Relaxed point defects in Cd2OSe (I-42d)

Each is one defect in a periodic cell, named by the atoms that it adds and removes. Nearby atoms may have rearranged, and its site needn't be the most stable one. Unless it was free, the lattice is the bulk crystal's, which may come from another functional.

One O vacancy (Cd24O11Se12, charge +2), loosely relaxed in r2SCAN:
47
Lattice="2.804 -8.4121 -5.4826 2.804 8.4121 -5.4826 8.4121 -2.804 5.4826" pbc="T T T"
O 5.553 -2.95 -8.075
Se 8.552 -0.102 -8.069
Cd 6.975 -1.845 -6.834
Cd 4.234 1.842 -6.826
Cd 4.178 -4.008 -6.656
Se 5.728 0.077 -5.579
Se 5.684 -5.762 -5.467
O 2.807 -2.791 -5.474
O 8.385 -2.838 -5.466
Se 11.253 0.006 -5.357
Se 5.37 5.675 -5.374
Cd 4.02 -1.374 -4.302
Cd 7.393 -4.238 -4.085
Cd 9.393 -1.442 -4.129
Cd 7.466 1.416 -4.123
Cd 3.718 4.095 -4.008
Cd 12.583 -4.593 -3.723
Cd 4.25 -6.708 -3.558
O 2.935 -0.003 -2.899
Se 5.569 -2.824 -2.76
O 8.432 -0.009 -2.766
Se 5.654 2.819 -2.8
Se 11.089 2.759 -2.797
O 8.446 -5.635 -2.737
Se 11.202 -2.724 -2.689
O 2.828 -5.446 -2.609
Cd 1.7 -1.367 -1.857
Cd 9.435 -9.762 -1.779
Cd 4.297 1.007 -1.497
Cd 9.805 -4.581 -1.355
Cd 7.019 -1.041 -1.443
Cd 6.946 4.653 -1.428
Cd 7.087 -6.587 -1.282
Cd 9.797 0.96 -1.349
Cd 4.165 -4.387 -1.151
O 5.648 0.014 -0.072
Se 8.383 2.846 -0.136
O 5.616 -5.564 -0.011
Se 8.368 -2.824 -0.037
O 11.198 -0.017 0
Cd 4.495 -1.34 1.163
Cd 10.183 -1.496 1.268
Cd 6.634 1.446 1.29
Cd 10.229 -6.962 1.41
Cd 6.602 -4.143 1.356
O 5.465 -2.755 2.611
Se 8.5 0.04 2.639

One Se vacancy (Cd24O12Se11, charge +2), loosely relaxed in r2SCAN:
47
Lattice="2.804 -8.4121 -5.4826 2.804 8.4121 -5.4826 8.4121 -2.804 5.4826" pbc="T T T"
O 5.66 -2.853 -8.181
Se 8.214 0.033 -8.053
Cd 7.248 -2.095 -6.951
Cd 4.083 2.113 -7.034
Cd 4.198 -3.883 -6.876
Se 5.616 -5.634 -5.494
O 13.998 -2.799 -5.481
Se 11.122 -0.077 -5.475
O 2.809 2.83 -5.466
O 8.528 -2.911 -5.443
Cd 3.8 -6.99 -4.141
Cd 7.392 -4.288 -4.135
Cd 13.093 -4.212 -4.071
Cd 3.898 4.201 -4.134
Cd 3.519 -1.589 -3.965
Cd 9.514 -1.546 -3.984
Cd 7.78 1.612 -3.991
Se 5.666 -2.61 -2.962
Se 5.637 2.637 -2.867
O 2.857 -5.521 -2.763
O 2.765 0.014 -2.778
O 8.45 -0.015 -2.756
O 8.357 5.61 -2.757
O 8.404 -5.634 -2.733
Se 11.427 -2.823 -2.551
Cd 4.301 -4.417 -1.471
Cd 7.02 -6.639 -1.363
Cd 9.797 -4.589 -1.405
Cd 1.326 -1.01 -1.392
Cd 6.946 -0.923 -1.377
Cd 4.173 0.981 -1.365
Cd 7.086 4.418 -1.407
Cd 9.768 1.079 -1.305
O 11.188 -5.646 -0.055
O 5.645 -5.488 -0.072
Se 8.436 -2.727 -0.135
Se 2.807 -2.761 -0.043
O 5.538 -0.017 0.05
Se 8.431 2.796 0.134
Cd 10.114 -7.073 1.262
Cd 6.694 -4.033 1.296
Cd 10.142 -1.379 1.348
Cd 6.615 1.336 1.412
Cd 4.458 -1.344 1.465
Se 8.365 -5.613 2.679
Se 8.378 -0.054 2.78
Cd 6.952 -1.817 4.127

One Se vacancy (Cd24O12Se11, charge -2), relaxed in r2SCAN:
47
Lattice="2.804 -8.4121 -5.4826 2.804 8.4121 -5.4826 8.4121 -2.804 5.4826" pbc="T T T"
O 5.67 -2.671 -8.066
Se 8.345 -0.039 -8.103
O 5.576 2.672 -8.092
Cd 4.242 -3.818 -6.809
Cd 4.403 1.483 -6.53
Cd 6.675 -1.371 -6.422
Se 5.638 -5.658 -5.452
O 8.278 -2.731 -5.51
O 8.342 2.736 -5.536
O 2.915 2.809 -5.462
O 2.859 -2.772 -5.435
Cd 4.109 -1.062 -4.571
Cd 7.204 1.026 -4.504
Cd 3.817 -7.058 -4.085
Cd 7.375 -4.152 -4.061
Cd 13.03 -4.215 -4.1
Cd 9.459 -1.396 -4.147
Cd 3.823 4.265 -3.987
O 2.927 -0.004 -2.895
Se 5.699 2.695 -2.905
Se 5.496 -2.691 -2.85
O 8.371 0.003 -2.804
O 8.419 -5.596 -2.746
Se 11.252 -2.789 -2.683
O 8.36 5.585 -2.741
Cd 1.498 -1.001 -1.5
Cd 7.045 -6.646 -1.353
Cd 4.201 -4.545 -1.4
Cd 7.008 -1.016 -1.397
Cd 9.844 0.943 -1.41
Cd 4.243 1.035 -1.44
Cd 6.861 4.62 -1.394
Cd 9.816 -4.609 -1.317
Se 8.427 2.846 -0.06
Se 8.515 -8.42 0.004
Se 2.788 -2.781 -0.001
Se 8.319 -2.845 0.018
O 0.063 -0.042 -0.046
O 5.589 0.007 0.01
Cd 10.186 -1.411 1.303
Cd 6.665 1.432 1.338
Cd 6.504 -4.318 1.387
Cd 4.548 -1.371 1.398
Cd 10.289 -7.008 1.456
Se 8.421 -5.613 2.731
Se 8.448 0.008 2.733
Cd 7.025 -1.845 4.082

One Cd vacancy (Cd23O12Se12, charge -2), loosely relaxed in r2SCAN:
47
Lattice="2.804 -8.4121 -5.4826 2.804 8.4121 -5.4826 8.4121 -2.804 5.4826" pbc="T T T"
O 5.659 -2.791 -8.211
O 5.5 2.938 -8.042
Cd 7.137 -1.678 -6.941
Cd 4.357 -3.866 -6.781
Cd 4.204 1.764 -6.849
O 2.837 -2.828 -5.486
O 8.439 -2.79 -5.504
Se 5.61 -0.041 -5.474
O 8.435 2.778 -5.472
Se 5.445 -5.679 -5.273
Cd 7.355 -4.248 -4.225
Cd 13.116 -4.115 -4.084
Cd 3.838 -1.437 -4.073
Cd 9.457 -1.414 -4.091
Cd 7.374 1.392 -4.117
Cd 3.859 4.225 -4.135
Se 5.414 -8.266 -2.944
O 8.391 -5.598 -2.75
Se 5.665 -2.8 -2.721
Se 11.208 -2.84 -2.711
O 2.818 0 -2.735
O 8.419 0.005 -2.728
Se 5.587 2.772 -2.703
Cd 6.914 -6.71 -1.485
Cd 4.246 -4.625 -1.392
Cd 9.806 -4.649 -1.351
Cd 1.405 -1.102 -1.404
Cd 6.984 -0.98 -1.35
Cd 9.849 1.07 -1.383
Cd 7.041 4.569 -1.38
Cd 4.069 1.103 -1.239
O 11.118 5.411 -0.208
Se 8.374 -8.424 -0.062
Se 2.866 -2.807 0.008
Se 8.422 -2.791 -0.013
O 5.581 0.023 0.014
O 11.193 0.003 0.03
Se 8.442 2.817 0.033
Cd 10.32 -7.183 1.298
Cd 6.642 -4.204 1.371
Cd 10.173 -1.395 1.407
Cd 6.637 1.416 1.37
Cd 4.502 -1.307 1.474
Se 8.451 -5.683 2.607
O 5.588 -2.794 2.704
Se 8.418 0.052 2.774
Cd 7.028 -1.791 4.114

One Cd vacancy (Cd23O12Se12, charge -1, atomic moments summing to 0.7 μB), relaxed in r2SCAN:
47
Lattice="2.804 -8.4121 -5.4826 2.804 8.4121 -5.4826 8.4121 -2.804 5.4826" pbc="T T T"
O 5.642 -2.827 -8.164
O 5.51 2.964 -8.073
Cd 7.074 -1.619 -6.979
Cd 4.205 1.789 -6.886
Cd 4.316 -3.922 -6.765
O 8.381 -2.762 -5.573
O 2.848 -2.854 -5.498
Se 5.639 0.012 -5.49
O 8.404 2.831 -5.443
Se 5.65 5.641 -5.404
Se 5.478 -5.891 -5.217
Cd 7.361 -4.259 -4.252
Cd 13.086 -4.163 -4.093
Cd 3.874 -1.454 -4.115
Cd 9.42 -1.421 -4.117
Cd 7.387 1.426 -4.079
Cd 3.84 4.208 -4.127
Se 5.437 -8.039 -2.993
O 8.43 -5.569 -2.771
Se 5.672 -2.826 -2.754
Se 11.213 -2.815 -2.754
O 2.837 -0.052 -2.76
O 8.414 -0.004 -2.736
Se 5.535 2.765 -2.669
Cd 6.966 -6.557 -1.42
Cd 4.201 -4.577 -1.364
Cd 9.848 -4.609 -1.37
Cd 1.393 -1.125 -1.425
Cd 7.015 -1.022 -1.351
Cd 9.847 1.045 -1.385
Cd 7.028 4.558 -1.374
Cd 4.139 0.974 -1.284
O 11.146 5.397 -0.172
Se 8.317 -8.423 -0.111
Se 8.435 -2.814 0.005
O 5.63 -0.014 0.04
O 11.203 -0.006 0.023
Se 8.432 2.796 0.024
Cd 10.258 -7.171 1.29
Cd 6.619 -4.156 1.402
Cd 10.211 -1.428 1.388
Cd 6.668 1.398 1.396
Cd 4.501 -1.268 1.505
Se 8.415 -5.682 2.603
O 5.563 -2.753 2.744
Se 8.462 0.003 2.789
Cd 7.041 -1.808 4.163

One interstitial O atom (Cd24O13Se12, charge -2), relaxed in r2SCAN:
49
Lattice="2.804 -8.4121 -5.4826 2.804 8.4121 -5.4826 8.4121 -2.804 5.4826" pbc="T T T"
O 5.638 0.012 -10.917
O 5.658 -2.774 -8.172
Se 8.403 0.014 -8.181
Cd 7.003 -1.709 -6.773
Cd 4.193 1.911 -6.835
Cd 4.4 -3.822 -6.695
O 8.4 -2.778 -5.473
Se 5.525 0.032 -5.503
Se 11.18 -0.003 -5.457
Se 5.751 -5.63 -5.373
O 2.907 -2.843 -5.403
O 2.863 2.841 -5.424
Cd 7.371 1.39 -4.197
Cd 3.859 -6.971 -4.115
Cd 7.588 -4.269 -4.065
Cd 9.446 -1.423 -4.065
Cd 3.751 -1.309 -4.067
Cd 3.841 4.22 -4.089
Cd 13.024 -4.133 -3.999
O 8.566 -5.802 -2.862
O 8.362 0.008 -2.891
O 2.831 -5.569 -2.753
Se 5.668 -2.773 -2.839
O 2.655 0.1 -2.814
Se 5.644 2.82 -2.746
Se 11.211 -2.755 -2.629
Se 11.161 2.699 -2.625
Cd 9.97 -4.833 -1.471
Cd 4.139 1.023 -1.456
Cd 7.091 -6.579 -1.415
Cd 4.263 -4.501 -1.427
Cd 1.342 -0.991 -1.428
Cd 6.965 4.676 -1.433
Cd 9.741 -10.263 -1.286
Cd 7.06 -1.103 -1.337
Cd 9.631 1.01 -1.261
O 5.599 -5.618 -0.074
Se 8.445 -3.235 -0.096
O 5.448 -0.022 -0.081
Se 2.784 -2.78 -0.048
Se 8.412 3.117 0.035
O 8.337 -0.096 0.052
Cd 9.844 -1.282 1.211
Cd 6.907 1.155 1.2
Cd 4.544 -1.37 1.333
Cd 10.151 -6.988 1.378
Cd 6.627 -4.296 1.412
O 5.615 -2.773 2.678
Se 8.458 0.008 3.149

One interstitial O atom (Cd24O13Se12, charge -1, atomic moments summing to 0.8 μB), loosely relaxed in r2SCAN:
49
Lattice="2.804 -8.4121 -5.4826 2.804 8.4121 -5.4826 8.4121 -2.804 5.4826" pbc="T T T"
O 5.662 -2.771 -8.208
Se 8.391 0.016 -8.211
Cd 4.327 -3.826 -6.818
Cd 6.995 -1.711 -6.787
Cd 4.24 1.876 -6.83
O 2.829 -8.374 -5.494
Se 5.685 -5.607 -5.453
O 2.881 -2.865 -5.456
Se 5.578 0.035 -5.457
Se 11.215 -0.014 -5.466
O 8.4 2.747 -5.517
O 8.394 -2.744 -5.444
O 2.889 2.812 -5.422
Cd 3.848 -6.968 -4.134
Cd 7.471 -4.218 -4.077
Cd 3.807 -1.388 -4.094
Cd 7.42 1.35 -4.1
Cd 3.879 4.218 -4.096
Cd 13.055 -4.12 -4.04
Cd 9.469 -1.413 -4.029
O 8.49 -5.732 -2.852
O 2.836 -5.573 -2.758
Se 5.652 -2.769 -2.759
O 2.7 0.039 -2.829
O 8.421 -0.015 -2.731
Se 5.658 2.816 -2.744
Se 11.25 -2.766 -2.632
Se 11.151 2.695 -2.646
Cd 9.931 -4.784 -1.48
Cd 4.144 1.022 -1.479
Cd 7.064 -6.61 -1.406
Cd 4.261 -4.554 -1.396
Cd 1.345 -1.015 -1.448
Cd 6.931 4.708 -1.423
Cd 7.102 -1.106 -1.229
Cd 9.681 1.037 -1.159
Se 2.792 -2.789 -0.065
O 5.473 -0.002 -0.092
Se 8.429 -3.204 -0.048
Se 8.413 3.135 0.016
O 8.364 -0.058 0.264
Cd 6.753 1.339 1.148
Cd 10.003 -1.41 1.194
Cd 4.531 -1.368 1.31
Cd 10.156 -6.98 1.392
Cd 6.592 -4.311 1.423
O 5.582 -2.776 2.663
Se 8.393 0.009 2.914
Cd 6.931 -1.859 4.138

One interstitial Cd atom (Cd25O12Se12, charge +2), loosely relaxed in r2SCAN:
49
Lattice="2.804 -8.4121 -5.4826 2.804 8.4121 -5.4826 8.4121 -2.804 5.4826" pbc="T T T"
O 5.571 -2.905 -8.314
Se 8.39 -0.075 -8.236
O 5.581 2.792 -8.204
Cd 6.894 -1.736 -6.852
Cd 4.161 1.832 -6.829
Cd 4.301 -3.81 -6.577
O 2.802 -8.373 -5.462
O 8.339 -2.785 -5.538
Se 5.51 0.007 -5.484
Se 11.218 -0.015 -5.487
Se 5.685 -5.654 -5.414
O 2.794 -2.783 -5.423
O 2.752 2.899 -5.369
Cd 9.433 -1.444 -4.176
Cd 7.424 1.328 -4.245
Cd 3.845 -6.998 -4.07
Cd 7.442 -4.189 -4.09
Cd 4.282 4.173 -4.081
Cd 12.964 -4.023 -4.037
Cd 3.829 -1.431 -4.021
Se 5.657 -2.8 -2.765
O 8.416 -0.033 -2.817
O 8.434 -5.602 -2.724
Se 11.147 -2.773 -2.677
O 2.79 -0.029 -2.68
Se 5.75 2.663 -2.665
Cd 9.888 1.007 -1.636
Cd 4.272 -4.618 -1.451
Cd 6.85 4.748 -1.521
Cd 7.009 -6.677 -1.426
Cd 7.013 -0.987 -1.416
Cd 9.687 -10.323 -1.279
Cd 9.785 -4.604 -1.3
Cd 1.366 -1.026 -1.317
Cd 4.19 0.982 -1.343
O 5.627 -5.639 -0.055
Se 2.92 -2.777 -0.106
Se 8.37 2.893 -0.149
Se 8.366 -2.776 -0.012
O 5.652 0.018 -0.004
Cd 6.6 -4.227 1.321
Cd 4.626 -1.377 1.338
Cd 10.188 -7.041 1.375
Cd 10.165 -1.576 1.383
Cd 6.58 1.43 1.368
Cd 9.814 1.416 1.362
Se 8.445 -5.548 2.69
O 5.599 -2.819 2.703
Se 8.359 -0.011 2.918

O in place of one Cd atom (Cd23O13Se12, charge -2), loosely relaxed in r2SCAN:
48
Lattice="2.804 -8.4121 -5.4826 2.804 8.4121 -5.4826 8.4121 -2.804 5.4826" pbc="T T T"
Cd 5.074 -0.993 -9.4
O 7.033 0.07 -9.308
Se 8.37 -0.078 -8.163
O 5.664 -2.788 -8.114
O 5.481 2.968 -8.1
Cd 4.175 1.859 -6.851
Cd 4.359 -3.93 -6.744
Cd 7.041 -1.852 -6.684
O 2.857 -2.825 -5.49
Se 5.609 0.031 -5.472
O 8.525 -2.819 -5.404
Se 5.48 -5.729 -5.178
Cd 7.388 -4.259 -4.188
Cd 3.833 -1.406 -4.087
Cd 7.38 1.452 -4.106
Cd 3.832 4.284 -4.096
Cd 9.501 -1.358 -4.035
O 8.449 -5.576 -2.734
Se 5.677 -2.754 -2.738
Se 11.283 -2.777 -2.737
O 2.826 0.04 -2.747
O 8.444 0.08 -2.718
Se 5.601 2.846 -2.68
Cd 6.889 -6.464 -1.483
Cd 9.718 -10.13 -1.425
Cd 9.905 -4.591 -1.394
Cd 4.167 -4.522 -1.423
Cd 1.353 -0.987 -1.435
Cd 7.019 -0.936 -1.369
Cd 4.089 1.141 -1.261
Cd 9.812 1.203 -1.32
Cd 7.149 4.532 -1.295
O 10.769 5.159 -0.499
Se 8.247 -8.362 -0.177
O 5.56 -5.534 -0.005
Se 8.45 -2.774 -0.046
Se 2.777 -2.738 -0.03
O 5.599 0.048 -0.003
O 11.189 0.068 0.046
Se 8.521 2.882 0.21
Cd 10.253 -7.188 1.229
Cd 4.554 -1.379 1.335
Cd 6.685 1.431 1.348
Cd 6.681 -4.188 1.379
Cd 10.179 -1.365 1.38
Se 8.461 -5.697 2.561
O 5.542 -2.819 2.654
Se 8.43 0.035 2.791

O in place of one Cd atom (Cd23O13Se12, charge -4), loosely relaxed in r2SCAN:
48
Lattice="2.804 -8.4121 -5.4826 2.804 8.4121 -5.4826 8.4121 -2.804 5.4826" pbc="T T T"
Cd 5.271 -0.8 -9.548
O 5.805 -2.634 -8.346
O 5.506 3.407 -7.715
Cd 4.288 1.704 -7.395
Cd 4.36 -3.66 -7.089
Cd 7.247 -1.65 -6.9
Se 10.944 0.02 -5.686
Se 5.588 0.007 -5.575
O 2.857 2.797 -5.569
O 2.916 -2.992 -5.495
O 8.446 -2.806 -5.453
Se 5.473 -5.49 -5.439
O 8.42 2.872 -5.26
Cd 2.712 -4.994 -4.394
Cd 3.888 4.259 -4.296
Cd 3.893 -1.495 -4.179
O 13.275 -1.455 -4.201
Cd 7.353 -4.204 -4.121
Cd 7.319 1.365 -4.065
Cd 9.541 -1.434 -4.014
Se 5.315 -8.141 -3.001
O 2.878 -0.011 -2.841
O 8.313 -5.618 -2.691
Se 11.069 -3.105 -2.65
O 8.414 0.004 -2.689
Se 5.538 2.818 -2.669
Se 5.698 -2.706 -2.643
O 8.391 5.668 -2.622
Cd 1.44 -1.405 -1.817
Cd 9.941 1.156 -1.453
Cd 6.723 -6.601 -1.414
Cd 7.049 -0.919 -1.219
Cd 4.038 1.031 -1.243
Cd 7.118 4.512 -1.24
Cd 9.69 -4.783 -1.135
Cd 9.897 -10.168 -0.996
Cd 4.289 -4.365 -1.041
O 10.953 4.836 -0.745
Se 8.362 -2.805 0.133
Se 2.876 -2.515 0.146
O 5.562 0.078 0.094
Se 8.542 2.764 0.112
Cd 10.252 -1.34 1.314
Cd 6.693 1.477 1.428
Cd 4.586 -1.186 1.714
Cd 6.731 -4.239 1.752
Se 8.588 -5.996 2.243
Se 8.438 -0.001 2.817

O in place of one Cd atom (Cd23O13Se12, charge -1, atomic moments summing to 0.7 μB), loosely relaxed in r2SCAN:
48
Lattice="2.804 -8.4121 -5.4826 2.804 8.4121 -5.4826 8.4121 -2.804 5.4826" pbc="T T T"
Cd 4.978 -1.108 -9.475
O 7.017 0.072 -9.28
O 5.648 -2.803 -8.146
Se 8.282 -0.032 -8.128
O 5.503 2.971 -8.099
Cd 4.201 1.852 -6.853
Cd 4.322 -3.935 -6.765
Cd 6.981 -1.943 -6.662
O 2.855 -2.817 -5.502
Se 5.668 0.041 -5.483
O 8.524 -2.808 -5.411
O 2.799 2.847 -5.435
Se 5.459 -5.709 -5.181
Cd 7.369 -4.238 -4.19
Cd 3.852 -1.407 -4.112
Cd 7.413 1.464 -4.076
Cd 3.843 4.227 -4.076
Cd 9.495 -1.359 -4.02
O 8.453 -5.547 -2.754
O 2.849 0.036 -2.768
Se 11.303 -2.779 -2.745
Se 5.669 -2.75 -2.729
O 8.446 0.076 -2.694
Se 5.622 2.83 -2.659
Cd 1.364 -1.014 -1.499
Cd 9.746 -10.096 -1.412
Cd 6.929 -6.368 -1.447
Cd 9.899 -4.567 -1.391
Cd 4.161 -4.496 -1.406
Cd 7.003 -0.923 -1.357
Cd 4.068 1.154 -1.264
Cd 9.836 1.173 -1.309
Cd 7.155 4.546 -1.286
O 10.832 5.197 -0.499
Se 8.218 -8.347 -0.188
O 5.554 -5.509 0.01
Se 8.413 -2.776 -0.042
Se 2.739 -2.71 -0.002
O 5.567 0.061 0.025
Se 8.53 2.889 0.194
Cd 10.288 -7.209 1.206
Cd 4.592 -1.432 1.292
Cd 6.695 -4.192 1.421
Cd 10.177 -1.391 1.36
Cd 6.682 1.447 1.354
Se 8.482 -5.736 2.56
O 5.549 -2.794 2.677
Se 8.434 0.028 2.756

O in place of one Cd atom (Cd23O13Se12, charge -3, atomic moments summing to 0.7 μB), loosely relaxed in r2SCAN:
48
Lattice="2.804 -8.4121 -5.4826 2.804 8.4121 -5.4826 8.4121 -2.804 5.4826" pbc="T T T"
Cd 5.02 -0.977 -9.718
O 5.772 -2.623 -8.392
O 5.505 3.334 -7.792
Cd 4.263 1.682 -7.392
Cd 4.358 -3.665 -7.113
Cd 7.191 -1.605 -6.953
Se 5.587 0.041 -5.571
Se 5.561 -5.464 -5.493
O 2.948 -3.013 -5.502
O 8.439 -2.712 -5.468
O 8.405 2.934 -5.199
Cd 2.976 -5.158 -4.438
O 13.365 -1.592 -4.382
Cd 3.877 4.23 -4.285
Cd 3.922 -1.513 -4.208
Cd 7.402 -4.151 -4.107
Cd 9.526 -1.351 -4.049
Cd 7.311 1.392 -4.048
Se 5.453 -8.073 -2.892
O 2.891 -0.034 -2.855
O 8.339 -5.583 -2.681
Se 11.039 -3.044 -2.688
O 8.373 -0.002 -2.677
Se 5.544 2.844 -2.661
Se 5.666 -2.756 -2.643
O 8.368 5.768 -2.532
Cd 1.489 -1.368 -1.791
Cd 9.843 1.105 -1.365
Cd 6.806 -6.525 -1.298
Cd 4.087 1.007 -1.286
Cd 7.04 -1.005 -1.228
Cd 7.073 4.538 -1.224
Cd 9.749 -4.791 -1.14
Cd 9.922 -10.141 -1.038
Cd 4.245 -4.418 -1.048
O 10.828 4.706 -0.963
O 11.247 -0.021 -0.069
Se 8.334 -8.071 0.145
O 5.582 0.056 0.064
Se 8.484 2.786 0.142
Se 8.36 -2.871 0.163
Se 2.852 -2.533 0.154
Cd 10.233 -1.374 1.313
Cd 6.632 1.462 1.438
Cd 4.577 -1.176 1.67
Cd 6.7 -4.178 1.846
Se 8.5 -6.047 2.323
Se 8.409 -0.003 2.798

Se in place of one Cd atom (Cd23O12Se13, charge +2), relaxed in r2SCAN:
48
Lattice="2.804 -8.4121 -5.4826 2.804 8.4121 -5.4826 8.4121 -2.804 5.4826" pbc="T T T"
O 5.592 -2.815 -8.182
Cd 4.145 -3.865 -6.897
Cd 4.245 1.804 -6.881
Cd 6.934 -1.724 -6.833
O 8.356 -2.763 -5.512
O 2.844 2.795 -5.508
Se 5.45 -5.807 -5.388
Se 5.615 0.072 -5.45
O 8.387 2.831 -5.413
Se 5.592 5.623 -5.355
Cd 3.83 -1.426 -4.187
Se 3.696 -6.997 -4.109
Cd 7.412 -4.165 -4.1
Cd 13.02 -4.21 -4.093
Cd 9.386 -1.357 -4.119
Cd 3.784 4.162 -4.066
Cd 7.333 1.478 -4.008
Se 5.451 -8.19 -2.839
O 2.982 -5.594 -2.826
O 8.422 -5.593 -2.786
Se 5.588 -2.805 -2.778
Se 11.244 -2.733 -2.805
O 2.822 -0.043 -2.78
O 8.38 0.018 -2.726
Se 11.249 2.716 -2.73
O 8.434 5.622 -2.691
Se 5.496 2.826 -2.573
Cd 9.85 -4.533 -1.436
Cd 1.479 -1.133 -1.446
Cd 7.017 -1.061 -1.367
Cd 4.215 0.87 -1.372
Cd 7.009 -6.461 -1.346
Cd 4.227 -4.483 -1.275
Cd 9.795 0.988 -1.344
Cd 7.015 4.613 -1.331
Se 8.32 -8.432 -0.146
O 11.199 -5.63 -0.051
Se 8.414 -2.849 -0.011
O 0.223 0.029 0.04
O 5.628 -0.017 0.04
Se 8.466 2.842 -0.005
Cd 10.126 -7.041 1.253
Cd 10.244 -1.461 1.296
Cd 6.678 -4.217 1.439
Cd 4.653 -1.426 1.383
Cd 6.689 1.413 1.362
Se 8.46 -0.054 2.677
Cd 7.088 -1.772 4.106

Se in place of one Cd atom (Cd23O12Se13, charge +1, atomic moments summing to 0.7 μB), loosely relaxed in r2SCAN:
48
Lattice="2.804 -8.4121 -5.4826 2.804 8.4121 -5.4826 8.4121 -2.804 5.4826" pbc="T T T"
O 5.605 -2.804 -8.198
Cd 6.971 -1.723 -6.859
Cd 4.25 -3.886 -6.816
Cd 4.209 1.779 -6.832
O 8.406 -2.733 -5.53
Se 5.618 0.036 -5.458
O 2.816 2.802 -5.475
O 8.406 2.825 -5.456
Se 5.601 -5.674 -5.411
Se 5.601 5.604 -5.393
Cd 7.423 -4.174 -4.164
Cd 12.962 -4.237 -4.073
Cd 3.843 -1.433 -4.136
Cd 9.407 -1.347 -4.12
Cd 7.369 1.45 -4.064
Cd 3.803 4.164 -4.054
Se 3.472 -7.193 -3.942
Se 5.433 -8.225 -2.867
O 2.886 -5.62 -2.76
O 8.438 -5.574 -2.776
Se 5.627 -2.801 -2.753
Se 11.199 -2.744 -2.77
O 2.833 -0.022 -2.759
O 8.4 0.026 -2.726
Se 5.577 2.812 -2.65
Cd 6.998 -6.487 -1.406
Cd 9.857 -4.561 -1.401
Cd 1.477 -1.107 -1.428
Cd 7.013 -1.024 -1.363
Cd 9.816 1.012 -1.351
Cd 7.02 4.621 -1.365
Cd 4.228 -4.508 -1.329
Cd 4.184 0.997 -1.343
Se 8.33 -8.425 -0.159
O 11.225 -5.63 -0.026
Se 8.417 -2.826 -0.009
O 0.12 -0.053 0.016
O 5.62 0.012 0.024
Se 8.432 2.826 -0.026
Cd 10.158 -7.066 1.256
Cd 4.629 -1.408 1.346
Cd 10.212 -1.448 1.342
Cd 6.669 -4.21 1.406
Cd 6.674 1.418 1.372
Se 8.455 -5.671 2.722
Se 8.465 -0.005 2.716
O 5.628 -2.77 2.753
Cd 7.094 -1.777 4.092

Cd in place of one O atom (Cd25O11Se12, charge +2), loosely relaxed in r2SCAN:
48
Lattice="2.804 -8.4121 -5.4826 2.804 8.4121 -5.4826 8.4121 -2.804 5.4826" pbc="T T T"
O 5.646 2.855 -8.116
O 5.622 -3.052 -7.969
Se 8.557 -0.181 -7.992
Cd 4.273 1.792 -6.757
Cd 6.874 -1.789 -6.7
Cd 4.248 -4.069 -6.482
Se 5.322 5.738 -5.605
O 2.832 2.849 -5.495
O 2.815 -2.812 -5.423
O 8.427 -2.775 -5.445
Se 5.794 -5.768 -5.336
Se 5.551 -0.001 -5.344
Cd 13.082 -2.468 -4.977
Cd 9.469 -1.353 -4.158
Cd 7.43 1.426 -4.116
Cd 3.886 4.174 -4.055
Cd 7.447 -4.133 -4.023
Cd 3.738 -1.411 -3.983
Cd 12.484 -5.09 -3.674
Cd 4.237 -6.872 -3.608
Se 11.356 -2.794 -2.815
O 8.488 0.022 -2.778
O 8.47 -5.608 -2.714
Se 5.587 -2.797 -2.704
O 2.66 0.017 -2.69
Se 5.669 2.836 -2.735
Cd 4.222 0.992 -1.508
Cd 6.948 4.822 -1.509
Cd 7.053 -0.985 -1.441
Cd 9.869 1.052 -1.392
Cd 7.101 -6.626 -1.316
Cd 9.874 -4.619 -1.342
Cd 1.059 -0.758 -1.342
Cd 4.164 -4.428 -1.209
Se 8.289 2.884 -0.233
O 5.615 -5.615 -0.054
Se 8.481 -2.768 -0.091
O 5.602 -0.007 -0.091
Se 8.618 -8.498 -0.025
Cd 4.394 -1.395 1.096
Cd 6.5 1.497 1.205
Cd 6.67 -4.183 1.253
Cd 10.246 -1.408 1.298
Cd 10.209 -6.975 1.485
O 5.526 -2.738 2.482
Se 8.574 0.309 2.508
Se 8.372 -5.548 2.69
Cd 6.943 -1.421 3.389

Cd in place of one O atom (Cd25O11Se12, charge +4), loosely relaxed in r2SCAN:
48
Lattice="2.804 -8.4121 -5.4826 2.804 8.4121 -5.4826 8.4121 -2.804 5.4826" pbc="T T T"
O 5.569 2.783 -8.222
O 5.498 -2.911 -7.97
Se 8.671 -0.22 -8.05
Cd 6.979 -1.849 -6.802
Cd 4.219 -4.107 -6.573
Cd 4.367 1.991 -6.42
Se 5.748 -5.879 -5.523
O 2.842 -2.81 -5.493
O 8.432 -2.825 -5.465
Se 5.827 0.087 -5.519
Se 5.328 5.593 -5.432
Cd 4.034 -1.355 -4.34
Cd 7.434 -4.286 -4.185
Cd 9.336 -1.423 -4.098
Cd 7.517 1.48 -4.051
Cd 12.79 -1.485 -3.991
Cd 3.654 4.173 -3.909
Cd 12.421 -4.683 -3.577
Cd 4.522 -6.714 -3.474
Se 5.547 -2.936 -2.857
O 2.93 -0.024 -2.947
O 8.447 -5.71 -2.819
Se 5.651 2.879 -2.837
O 8.44 0.004 -2.73
Se 11.043 2.766 -2.748
Se 11.146 -2.671 -2.423
Cd 1.687 -1.33 -1.855
Cd 4.37 0.967 -1.623
Cd 6.999 -1.152 -1.532
Cd 6.96 4.725 -1.501
Cd 7.006 -6.521 -1.412
Cd 9.744 -4.815 -1.341
Cd 9.729 0.985 -1.258
Cd 4.166 -4.404 -1.191
O 5.659 -0.061 -0.172
O 5.617 -5.585 -0.063
Se 8.445 -2.875 -0.138
Se 8.36 2.957 -0.121
Se 8.484 -8.438 0.004
O 11.142 0.055 0.101
Cd 4.469 -1.405 1.023
Cd 6.613 1.401 1.147
Cd 6.661 -4.153 1.27
Cd 10.135 -1.51 1.286
Cd 10.202 -6.786 1.474
O 5.479 -2.78 2.486
Se 8.516 0.127 2.576
Cd 6.675 -1.346 3.455
